Relaxed structures: Mg2Zn3S4Se

In Mg2Zn3S4Se, every Mg atom was replaced by Be, Ca or Cd. Each began in the structure of Mg2Zn3S4Se, and the atoms and the lattice relaxed within its symmetry.

Mg2Zn3S4Se (I-4m2), relaxed in AM05 (VASP):
{"group": "I-4m2", "cell": {"a": 3.906, "c": 27.917}, "sites": [["Mg", "4e", 0, 0, 0.1922], ["S", "4f", 0, 0.5, 0.0465], ["S", "4f", 0, 0.5, 0.6396], ["Se", "2c", 0, 0.5, 0.25], ["Zn", "2a", 0, 0, 0], ["Zn", "4e", 0, 0, 0.407]]}

Mg2Zn3S4Se (I-4m2), relaxed in vdW-DF2 (VASP):
{"group": "I-4m2", "cell": {"a": 4.028, "c": 28.536}, "sites": [["Mg", "4e", 0, 0, 0.1937], ["S", "4f", 0, 0.5, 0.0476], ["S", "4f", 0, 0.5, 0.6432], ["Se", "2c", 0, 0.5, 0.25], ["Zn", "2a", 0, 0, 0], ["Zn", "4e", 0, 0, 0.4048]]}

Mg2Zn3S4Se (I-4m2), relaxed in PBE0 (our DFT code):
{"group": "I-4m2", "cell": {"a": 3.928, "c": 28.009}, "sites": [["Mg", "4e", 0, 0, 0.1928], ["S", "4f", 0, 0.5, 0.0469], ["S", "4f", 0, 0.5, 0.641], ["Se", "2c", 0, 0.5, 0.25], ["Zn", "2a", 0, 0, 0], ["Zn", "4e", 0, 0, 0.4062]]}

Be2Zn3S4Se (I-4m2), relaxed in AM05 (VASP):
{"group": "I-4m2", "cell": {"a": 3.68, "c": 26.321}, "sites": [["Be", "4e", 0, 0, 0.2015], ["S", "4f", 0, 0.5, 0.0529], ["S", "4f", 0, 0.5, 0.6591], ["Se", "2c", 0, 0.5, 0.25], ["Zn", "2a", 0, 0, 0], ["Zn", "4e", 0, 0, 0.3943]]}

Be2Zn3S4Se (I-4m2), relaxed in vdW-DF2 (VASP):
{"group": "I-4m2", "cell": {"a": 3.786, "c": 27.227}, "sites": [["Be", "4e", 0, 0, 0.2022], ["S", "4f", 0, 0.5, 0.0533], ["S", "4f", 0, 0.5, 0.6606], ["Se", "2c", 0, 0.5, 0.25], ["Zn", "2a", 0, 0, 0], ["Zn", "4e", 0, 0, 0.3934]]}

Be2Zn3S4Se (I-4m2), relaxed in r2SCAN+D4 (our DFT code):
{"group": "I-4m2", "cell": {"a": 3.678, "c": 26.346}, "sites": [["Be", "4e", 0, 0, 0.2016], ["S", "4f", 0, 0.5, 0.0528], ["S", "4f", 0, 0.5, 0.659], ["Se", "2c", 0, 0.5, 0.25], ["Zn", "2a", 0, 0, 0], ["Zn", "4e", 0, 0, 0.3943]]}

Be2Zn3S4Se (I-4m2), relaxed in PBE0 (our DFT code):
{"group": "I-4m2", "cell": {"a": 3.696, "c": 26.546}, "sites": [["Be", "4e", 0, 0, 0.202], ["S", "4f", 0, 0.5, 0.0531], ["S", "4f", 0, 0.5, 0.6598], ["Se", "2c", 0, 0.5, 0.25], ["Zn", "2a", 0, 0, 0], ["Zn", "4e", 0, 0, 0.3938]]}

Ca2Zn3S4Se (I-4m2), unstable to distortion according to a learned potential, relaxed in PBEsol (our DFT code):
{"group": "I-4m2", "cell": {"a": 3.992, "c": 29.638}, "sites": [["Ca", "4e", 0, 0, 0.186], ["S", "4f", 0, 0.5, 0.042], ["S", "4f", 0, 0.5, 0.6266], ["Se", "2c", 0, 0.5, 0.25], ["Zn", "2a", 0, 0, 0], ["Zn", "4e", 0, 0, 0.4158]]}

Ca2Zn3S4Se (I-4m2), unstable to distortion according to a learned potential, relaxed in AM05 (VASP):
{"group": "I-4m2", "cell": {"a": 4.01, "c": 29.716}, "sites": [["Ca", "4e", 0, 0, 0.186], ["S", "4f", 0, 0.5, 0.042], ["S", "4f", 0, 0.5, 0.6266], ["Se", "2c", 0, 0.5, 0.25], ["Zn", "2a", 0, 0, 0], ["Zn", "4e", 0, 0, 0.4158]]}

Ca2Zn3S4Se (I-4m2), unstable to distortion according to a learned potential, relaxed in vdW-DF2 (VASP):
{"group": "I-4m2", "cell": {"a": 4.152, "c": 30.407}, "sites": [["Ca", "4e", 0, 0, 0.1871], ["S", "4f", 0, 0.5, 0.0429], ["S", "4f", 0, 0.5, 0.6295], ["Se", "2c", 0, 0.5, 0.25], ["Zn", "2a", 0, 0, 0], ["Zn", "4e", 0, 0, 0.414]]}

Ca2Zn3S4Se (I-4m2), unstable to distortion according to a learned potential, relaxed in r2SCAN+D4 (our DFT code):
{"group": "I-4m2", "cell": {"a": 4.015, "c": 29.65}, "sites": [["Ca", "4e", 0, 0, 0.1859], ["S", "4f", 0, 0.5, 0.0419], ["S", "4f", 0, 0.5, 0.6264], ["Se", "2c", 0, 0.5, 0.25], ["Zn", "2a", 0, 0, 0], ["Zn", "4e", 0, 0, 0.4161]]}

Ca2Zn3S4Se (I-4m2), unstable to distortion according to a learned potential, relaxed in HSE06 (our DFT code):
{"group": "I-4m2", "cell": {"a": 4.053, "c": 29.844}, "sites": [["Ca", "4e", 0, 0, 0.1862], ["S", "4f", 0, 0.5, 0.0422], ["S", "4f", 0, 0.5, 0.6272], ["Se", "2c", 0, 0.5, 0.25], ["Zn", "2a", 0, 0, 0], ["Zn", "4e", 0, 0, 0.4155]]}

Ca2Zn3S4Se (I-4m2), unstable to distortion according to a learned potential, relaxed in PBE0 (our DFT code):
{"group": "I-4m2", "cell": {"a": 4.048, "c": 29.834}, "sites": [["Ca", "4e", 0, 0, 0.1862], ["S", "4f", 0, 0.5, 0.0422], ["S", "4f", 0, 0.5, 0.6271], ["Se", "2c", 0, 0.5, 0.25], ["Zn", "2a", 0, 0, 0], ["Zn", "4e", 0, 0, 0.4156]]}

Cd2Zn3S4Se (I-4m2), relaxed in AM05 (VASP):
{"group": "I-4m2", "cell": {"a": 3.947, "c": 28.373}, "sites": [["Cd", "4e", 0, 0, 0.1902], ["S", "4f", 0, 0.5, 0.0451], ["S", "4f", 0, 0.5, 0.635], ["Se", "2c", 0, 0.5, 0.25], ["Zn", "2a", 0, 0, 0], ["Zn", "4e", 0, 0, 0.4098]]}

Cd2Zn3S4Se (I-4m2), relaxed in vdW-DF2 (VASP):
{"group": "I-4m2", "cell": {"a": 4.096, "c": 29.519}, "sites": [["Cd", "4e", 0, 0, 0.1901], ["S", "4f", 0, 0.5, 0.045], ["S", "4f", 0, 0.5, 0.6349], ["Se", "2c", 0, 0.5, 0.25], ["Zn", "2a", 0, 0, 0], ["Zn", "4e", 0, 0, 0.4099]]}

Cd2Zn3S4Se (I-4m2), relaxed in PBE0 (our DFT code):
{"group": "I-4m2", "cell": {"a": 3.976, "c": 28.553}, "sites": [["Cd", "4e", 0, 0, 0.1905], ["S", "4f", 0, 0.5, 0.0453], ["S", "4f", 0, 0.5, 0.6357], ["Se", "2c", 0, 0.5, 0.25], ["Zn", "2a", 0, 0, 0], ["Zn", "4e", 0, 0, 0.4094]]}

Cd2Zn3S4Se (I-4m2), held on the lattice of Mg2Zn3S4Se, relaxed in AM05 (VASP):
{"group": "I-4m2", "cell": {"a": 3.906, "c": 27.917}, "sites": [["Cd", "4e", 0, 0, 0.19], ["S", "4f", 0, 0.5, 0.045], ["S", "4f", 0, 0.5, 0.6348], ["Se", "2c", 0, 0.5, 0.25], ["Zn", "2a", 0, 0, 0], ["Zn", "4e", 0, 0, 0.41]]}

Cd2Zn3S4Se (I-4m2), held on the lattice of Mg2Zn3S4Se, relaxed in vdW-DF2 (VASP):
{"group": "I-4m2", "cell": {"a": 4.028, "c": 28.535}, "sites": [["Cd", "4e", 0, 0, 0.1897], ["S", "4f", 0, 0.5, 0.0449], ["S", "4f", 0, 0.5, 0.6344], ["Se", "2c", 0, 0.5, 0.25], ["Zn", "2a", 0, 0, 0], ["Zn", "4e", 0, 0, 0.4102]]}

Cd2Zn3S4Se (I-4m2), held on the lattice of Mg2Zn3S4Se, relaxed in r2SCAN+D4 (our DFT code):
{"group": "I-4m2", "cell": {"a": 3.902, "c": 27.799}, "sites": [["Cd", "4e", 0, 0, 0.1898], ["S", "4f", 0, 0.5, 0.0449], ["S", "4f", 0, 0.5, 0.6344], ["Se", "2c", 0, 0.5, 0.25], ["Zn", "2a", 0, 0, 0], ["Zn", "4e", 0, 0, 0.4103]]}

Cd2Zn3S4Se (I-4m2), held on the lattice of Mg2Zn3S4Se, relaxed in PBE0 (our DFT code):
{"group": "I-4m2", "cell": {"a": 3.928, "c": 28.009}, "sites": [["Cd", "4e", 0, 0, 0.1903], ["S", "4f", 0, 0.5, 0.0452], ["S", "4f", 0, 0.5, 0.6354], ["Se", "2c", 0, 0.5, 0.25], ["Zn", "2a", 0, 0, 0], ["Zn", "4e", 0, 0, 0.4096]]}
